Relaxed structures: P-3m1 BaMg2Sb2(0001) on I-42d CuGaSe2(110)

7 cells of BaMg2Sb2(0001) on 3 of CuGaSe2(110), with [1-100] along [1-10]; the film is strained by −0.9% and −4.4% in the plane and +1.8% along its normal. The learned potential PET-MAD placed the film on the substrate, for up to three pairs of terminations. DFT then relaxed up to 6 Å on each side of the interface, with the rest of the substrate held and the rest of the film rigid, and the same atoms of each slab alone.

The interface (21 Ba, 36 Cu, 36 Ga, 42 Mg, 42 Sb and 72 Se atoms), relaxed in r2SCAN+rVV10:
249
Lattice="4.6083 6.4309 0 -15.7654 6.4309 0 0 0 60.48" pbc="T T F"
Se -3.401 2.473 6.795
Se -12.375 8.904 6.795
Se -5.584 8.904 6.795
Se -7.937 5.7 7.136
Se -1.146 5.7 7.136
Se -10.12 12.131 7.136
Cu -8.285 3.41 7.74
Cu -1.493 3.41 7.74
Ga -12.689 6.819 7.715
Ga -5.898 6.819 7.715
Ga 0.893 6.818 7.715
Cu -10.468 9.84 7.74
Cu -4.291 3.028 8.936
Cu -13.265 9.459 8.936
Cu -6.474 9.459 8.936
Se 0.098 2.422 9.149
Se -11.276 5.522 9.145
Se -4.485 5.522 9.145
Se 2.306 5.522 9.145
Ga -9.042 6.434 9.134
Ga -2.25 6.434 9.134
Ga 4.541 6.434 9.134
Se -8.877 8.853 9.149
Se -2.086 8.853 9.149
Se -3.354 2.401 11.08
Ga -7.858 3.226 11.104
Ga -1.067 3.226 11.104
Se -7.863 5.647 11.124
Se -1.071 5.647 11.124
Cu -12.377 6.423 11.09
Cu -5.586 6.423 11.09
Cu 1.205 6.423 11.09
Se -12.328 8.832 11.08
Se -5.537 8.832 11.08
Ga -10.041 9.657 11.104
Se -10.045 12.078 11.124
Cu 0 0 13.083
Se 0.021 2.399 13.099
Ga -4.487 3.215 13.083
Ga 2.304 3.215 13.083
Se -11.239 5.639 13.068
Se -4.448 5.639 13.068
Se 2.343 5.639 13.068
Cu -8.974 6.431 13.083
Cu -2.183 6.431 13.083
Se -8.953 8.83 13.099
Se -2.161 8.83 13.099
Ga -6.67 9.646 13.083
Se -7.861 5.615 15.046
Se -1.07 5.615 15.046
Se -10.044 12.045 15.046
Se -3.356 2.424 15.076
Cu -7.883 3.215 15.061
Cu -1.091 3.215 15.061
Ga -12.37 6.431 15.061
Ga -5.579 6.431 15.061
Ga 1.213 6.431 15.061
Se -12.331 8.855 15.076
Se -5.539 8.855 15.076
Cu -10.066 9.646 15.061
Ga 0 0 17.039
Se 0.039 2.424 17.024
Cu -4.487 3.215 17.039
Cu 2.304 3.215 17.039
Ga -8.974 6.431 17.039
Ga -2.183 6.431 17.039
Se -8.935 8.855 17.024
Se -2.144 8.855 17.024
Cu -6.67 9.646 17.039
Se -11.257 5.615 17.054
Se -4.466 5.615 17.054
Se 2.326 5.615 17.054
Se -3.374 2.399 19.002
Ga -7.883 3.215 19.017
Ga -1.091 3.215 19.017
Se -7.843 5.639 19.032
Se -1.052 5.639 19.032
Cu -12.37 6.431 19.017
Cu -5.579 6.431 19.017
Cu 1.213 6.431 19.017
Se -12.348 8.83 19.002
Se -5.557 8.83 19.002
Ga -10.066 9.646 19.017
Se -10.026 12.07 19.032
Cu 0 0 20.995
Se 0.021 2.399 21.01
Ga -4.487 3.215 20.995
Ga 2.304 3.215 20.995
Se -11.239 5.639 20.979
Se -4.448 5.639 20.979
Se 2.343 5.639 20.979
Cu -8.974 6.431 20.995
Cu -2.183 6.431 20.995
Se -8.953 8.83 21.01
Se -2.161 8.83 21.01
Ga -6.67 9.646 20.995
Se -3.356 2.424 22.988
Cu -7.883 3.215 22.973
Cu -1.091 3.215 22.973
Se -7.861 5.615 22.957
Se -1.07 5.615 22.957
Ga -12.37 6.431 22.973
Ga -5.579 6.431 22.973
Ga 1.213 6.431 22.973
Se -12.331 8.855 22.988
Se -5.539 8.855 22.988
Cu -10.066 9.646 22.973
Se -10.044 12.045 22.957
Se 0.102 2.412 24.857
Cu -4.535 3.222 24.922
Se -4.455 5.606 24.93
Se 2.361 5.569 24.908
Ga -8.98 6.45 24.93
Se -2.162 8.832 24.903
Se -8.955 8.879 24.94
Se -11.238 5.59 24.952
Ga -15.74 6.428 24.983
Ga -2.162 6.409 24.993
Cu -13.392 9.598 25.046
Cu -6.659 9.606 25.012
Cu 1.091 6.462 26.708
Se -3.371 2.389 26.829
Ga -1.117 3.196 26.76
Se -7.786 5.62 26.892
Cu -12.264 6.454 26.905
Cu -5.537 6.453 26.862
Ga -3.252 9.628 26.908
Ga -10.178 9.716 26.886
Se -1.091 5.603 27.027
Se -5.537 8.83 27.017
Se -9.954 12.121 27.001
Se -12.417 8.83 27.108
Cu -9.403 6.467 28.32
Se 2.443 5.752 28.54
Se -1.942 8.671 28.701
Se -8.95 8.76 28.731
Se -0.111 2.417 28.791
Se -4.483 5.524 28.767
Ga -4.229 3.139 28.985
Se -11.424 5.651 29.021
Ga -6.679 9.654 29.034
Ga 2.052 3.507 29.057
Cu -11.009 12.786 29.171
Cu -2.278 6.323 29.253
Mg -1.151 4.029 30.754
Mg -12.942 7.353 30.849
Mg 2.598 6.109 31.012
Mg -5.184 6.535 31.02
Mg -9.557 5.241 31.118
Mg -1.514 8.801 31.229
Mg -9.293 9.564 31.151
Sb -3.24 2.194 31.449
Sb -6.348 9.171 31.627
Sb -10.375 12.121 31.672
Sb 1.496 3.608 31.818
Sb -2.462 6.327 31.936
Sb -6.988 4.776 32.165
Sb -10.65 7.495 32.35
Ba -0.274 1.642 34.094
Ba 0.132 6.221 34.095
Ba -4.195 4.367 34.152
Ba -12.264 5.258 34.15
Ba -7.962 7.167 34.231
Ba -3.796 8.91 34.15
Ba -11.805 9.963 34.203
Sb -1.472 4.048 36.382
Sb -9.545 4.967 36.382
Sb 2.756 5.886 36.382
Sb -5.318 6.805 36.382
Sb -13.391 7.723 36.382
Sb -1.09 8.642 36.382
Sb -9.164 9.561 36.382
Mg -3.021 1.887 37.297
Mg 1.206 3.725 37.297
Mg -6.868 4.643 37.297
Mg -2.64 6.481 37.297
Mg -10.714 7.399 37.297
Mg -6.486 9.237 37.297
Mg -10.332 11.993 37.297
Mg -1.454 4.071 39.293
Mg -9.527 4.99 39.293
Mg 2.773 5.909 39.293
Mg -5.3 6.827 39.293
Mg -13.373 7.746 39.293
Mg -1.073 8.665 39.293
Mg -9.146 9.584 39.293
Sb -3.005 1.91 40.209
Sb 1.222 3.747 40.209
Sb -6.851 4.666 40.209
Sb -2.624 6.503 40.209
Sb -10.697 7.422 40.209
Sb -6.47 9.26 40.209
Sb -10.316 12.016 40.209
Ba -0.315 1.601 42.445
Ba -4.161 4.357 42.445
Ba -12.234 5.276 42.445
Ba 0.066 6.194 42.445
Ba -8.007 7.113 42.445
Ba -3.78 8.951 42.445
Ba -11.853 9.869 42.445
Sb -1.472 4.048 44.679
Sb -9.545 4.967 44.679
Sb 2.756 5.886 44.679
Sb -5.318 6.805 44.679
Sb -13.391 7.723 44.679
Sb -1.09 8.642 44.679
Sb -9.164 9.561 44.679
Mg -3.021 1.887 45.595
Mg 1.206 3.725 45.595
Mg -6.868 4.643 45.595
Mg -2.64 6.481 45.595
Mg -10.714 7.399 45.595
Mg -6.486 9.237 45.595
Mg -10.332 11.993 45.595
Mg -1.454 4.071 47.591
Mg -9.527 4.99 47.591
Mg 2.773 5.909 47.591
Mg -5.3 6.827 47.591
Mg -13.373 7.746 47.591
Mg -1.073 8.665 47.591
Mg -9.146 9.584 47.591
Sb -3.005 1.91 48.507
Sb 1.222 3.747 48.507
Sb -6.851 4.666 48.507
Sb -2.624 6.503 48.507
Sb -10.697 7.422 48.507
Sb -6.47 9.26 48.507
Sb -10.316 12.016 48.507
Ba -0.328 1.581 50.738
Ba -4.174 4.337 50.738
Ba -12.247 5.256 50.738
Ba 0.053 6.175 50.738
Ba -8.02 7.093 50.738
Ba -3.793 8.931 50.738
Ba -11.866 9.849 50.738
Sb -1.486 4.026 53.075
Sb -9.559 4.944 53.075
Sb 2.742 5.863 53.075
Sb -5.332 6.782 53.075
Sb -13.405 7.7 53.075
Sb -1.104 8.619 53.075
Sb -9.178 9.538 53.075
Mg -3.042 1.858 53.689
Mg 1.185 3.696 53.689
Mg -6.888 4.614 53.689
Mg -2.661 6.452 53.689
Mg -10.734 7.37 53.689
Mg -6.507 9.208 53.689
Mg -10.353 11.964 53.689

The strained slab of P-3m1 BaMg2Sb2(0001) alone (21 Ba, 42 Mg and 42 Sb atoms), relaxed in r2SCAN+rVV10:
105
Lattice="4.6083 6.4309 0 -15.7654 6.4309 0 0 0 35.84" pbc="T T F"
Mg -1.439 4.111 6.674
Mg -9.511 5.031 6.674
Mg 2.789 5.949 6.674
Mg -5.283 6.867 6.673
Mg -13.358 7.786 6.674
Mg -1.056 8.705 6.675
Mg -9.131 9.623 6.673
Sb -2.991 1.94 7.298
Sb 1.236 3.778 7.296
Sb -6.837 4.699 7.3
Sb -2.61 6.535 7.296
Sb -10.683 7.453 7.298
Sb -6.456 9.29 7.294
Sb -10.302 12.046 7.296
Ba -0.306 1.626 9.63
Ba -4.152 4.383 9.63
Ba -12.226 5.301 9.63
Ba 0.074 6.22 9.63
Ba -7.998 7.138 9.628
Ba -3.771 8.976 9.632
Ba -11.844 9.894 9.629
Sb -1.478 4.054 11.86
Sb -9.551 4.973 11.86
Sb 2.749 5.891 11.86
Sb -5.324 6.81 11.86
Sb -13.398 7.729 11.86
Sb -1.097 8.648 11.86
Sb -9.17 9.566 11.86
Mg -3.028 1.893 12.776
Mg 1.199 3.73 12.776
Mg -6.874 4.649 12.776
Mg -2.647 6.486 12.776
Mg -10.72 7.405 12.776
Mg -6.493 9.242 12.776
Mg -10.339 11.998 12.776
Mg -1.46 4.077 14.771
Mg -9.534 4.995 14.771
Mg 2.767 5.914 14.771
Mg -5.306 6.833 14.771
Mg -13.38 7.752 14.771
Mg -1.079 8.67 14.771
Mg -9.153 9.589 14.771
Sb -3.011 1.915 15.688
Sb 1.216 3.753 15.688
Sb -6.858 4.672 15.688
Sb -2.63 6.509 15.688
Sb -10.704 7.428 15.688
Sb -6.476 9.265 15.688
Sb -10.323 12.021 15.688
Ba -0.322 1.607 17.923
Ba -4.168 4.363 17.923
Ba -12.241 5.281 17.923
Ba 0.06 6.2 17.923
Ba -8.014 7.119 17.923
Ba -3.787 8.956 17.923
Ba -11.86 9.875 17.923
Sb -1.478 4.054 20.158
Sb -9.551 4.973 20.158
Sb 2.749 5.891 20.158
Sb -5.324 6.81 20.158
Sb -13.398 7.729 20.158
Sb -1.097 8.648 20.158
Sb -9.17 9.566 20.158
Mg -3.028 1.893 21.073
Mg 1.199 3.73 21.073
Mg -6.874 4.649 21.073
Mg -2.647 6.486 21.073
Mg -10.72 7.405 21.073
Mg -6.493 9.242 21.073
Mg -10.339 11.998 21.073
Mg -1.46 4.077 23.069
Mg -9.534 4.995 23.069
Mg 2.767 5.914 23.069
Mg -5.306 6.833 23.069
Mg -13.38 7.752 23.069
Mg -1.079 8.67 23.069
Mg -9.153 9.589 23.069
Sb -3.011 1.915 23.986
Sb 1.216 3.753 23.986
Sb -6.858 4.672 23.986
Sb -2.63 6.509 23.986
Sb -10.704 7.428 23.986
Sb -6.476 9.265 23.986
Sb -10.323 12.021 23.986
Ba -0.334 1.586 26.216
Ba -4.181 4.343 26.216
Ba -12.254 5.261 26.216
Ba 0.047 6.18 26.216
Ba -8.027 7.099 26.216
Ba -3.799 8.936 26.216
Ba -11.873 9.855 26.216
Sb -1.492 4.031 28.554
Sb -9.566 4.95 28.554
Sb 2.735 5.868 28.554
Sb -5.338 6.787 28.554
Sb -13.412 7.706 28.554
Sb -1.111 8.624 28.554
Sb -9.184 9.543 28.554
Mg -3.049 1.864 29.168
Mg 1.178 3.701 29.168
Mg -6.895 4.62 29.168
Mg -2.668 6.457 29.168
Mg -10.741 7.376 29.168
Mg -6.514 9.213 29.168
Mg -10.36 11.969 29.168
